Relaxed structures: I4/mmm In(110) on Pnma ZrGe(001)

5 cells of In(110) on 2 of ZrGe(001), with [3-3-1] along [100]; the film is strained by +4.7% and −4.3% in the plane and −0.2% along its normal. The learned potential PET-MAD placed the film on the substrate, for up to three pairs of terminations. DFT then relaxed up to 6 Å on each side of the interface, with the rest of the substrate held and the rest of the film rigid, and the same atoms of each slab alone.

The interface (Ge20In25Zr20), relaxed in r2SCAN+rVV10:
65
Lattice="0 7.0806 0 -7.8054 0 0 0 0 38.4" pbc="T T F"
Ge -4.874 0.283 7.542
Ge -0.972 0.283 7.542
Zr -6.827 2.118 7.616
Zr -2.925 2.118 7.616
Ge -4.873 3.96 8.143
Ge -0.97 3.96 8.143
Zr -6.827 5.829 8.717
Zr -2.924 5.829 8.717
Zr -4.876 1.296 10.157
Zr -0.973 1.296 10.157
Ge -6.83 3.258 10.202
Ge -2.927 3.258 10.202
Ge -6.826 6.761 11.305
Ge -2.923 6.761 11.305
Zr -4.876 4.811 11.405
Zr -0.973 4.811 11.405
Zr -6.83 2.291 12.821
Zr -2.927 2.291 12.821
Ge -4.878 0.342 12.936
Ge -0.976 0.342 12.936
Ge -4.878 3.882 13.993
Ge -0.976 3.882 13.993
Zr -6.83 5.831 14.108
Zr -2.927 5.831 14.108
Zr -4.903 1.215 15.531
Zr -1.006 1.225 15.534
Ge -6.853 3.181 15.66
Ge -2.956 3.181 15.679
Ge -6.867 6.734 16.718
Ge -2.946 6.738 16.741
Zr -4.915 4.784 16.816
Zr -1.007 4.784 16.805
Zr -6.861 2.293 18.214
Zr -2.948 2.287 18.253
Ge -4.928 0.33 18.439
Ge -0.999 0.39 18.555
Ge -4.894 3.783 19.409
Ge -0.971 3.802 19.366
Zr -6.862 5.764 19.504
Zr -2.937 5.763 19.526
In -3.761 1.1 21.244
In -6.832 2.335 21.316
In -2.309 3.688 21.822
In -5.043 5.319 21.919
In -0.858 6.633 21.858
In -4.855 2.575 23.833
In -7.747 4.097 23.915
In -1.657 1.562 24.078
In -6.421 6.95 24.065
In -3.083 5.821 24.154
In -0.096 0.578 26.692
In -3.218 1.994 26.692
In -6.34 3.41 26.692
In -1.657 4.826 26.692
In -4.779 6.242 26.692
In -5.561 1.28 29.004
In -0.878 2.696 29.004
In -4 4.112 29.004
In -7.122 5.528 29.004
In -2.439 6.944 29.004
In -0.098 0.574 31.35
In -3.22 1.99 31.35
In -6.342 3.406 31.35
In -1.659 4.822 31.35
In -4.781 6.238 31.35

The strained slab of I4/mmm In(110) alone (In25), relaxed in r2SCAN+rVV10:
25
Lattice="0 7.0806 0 -7.8054 0 0 0 0 22.4" pbc="T T F"
In -3.955 0.779 6.283
In -7.077 2.195 6.283
In -2.393 3.611 6.283
In -5.516 5.027 6.283
In -0.833 6.443 6.283
In -6.295 0.071 8.704
In -1.612 1.488 8.704
In -4.734 2.904 8.704
In -0.051 4.32 8.704
In -3.173 5.736 8.704
In -3.953 0.778 11.2
In -7.075 2.194 11.2
In -2.391 3.61 11.2
In -5.514 5.026 11.2
In -0.83 6.442 11.2
In -6.296 0.064 13.512
In -1.612 1.48 13.512
In -4.734 2.896 13.512
In -0.051 4.312 13.512
In -3.174 5.728 13.512
In -3.954 0.774 15.859
In -7.077 2.19 15.859
In -2.393 3.606 15.859
In -5.516 5.022 15.859
In -0.832 6.438 15.859
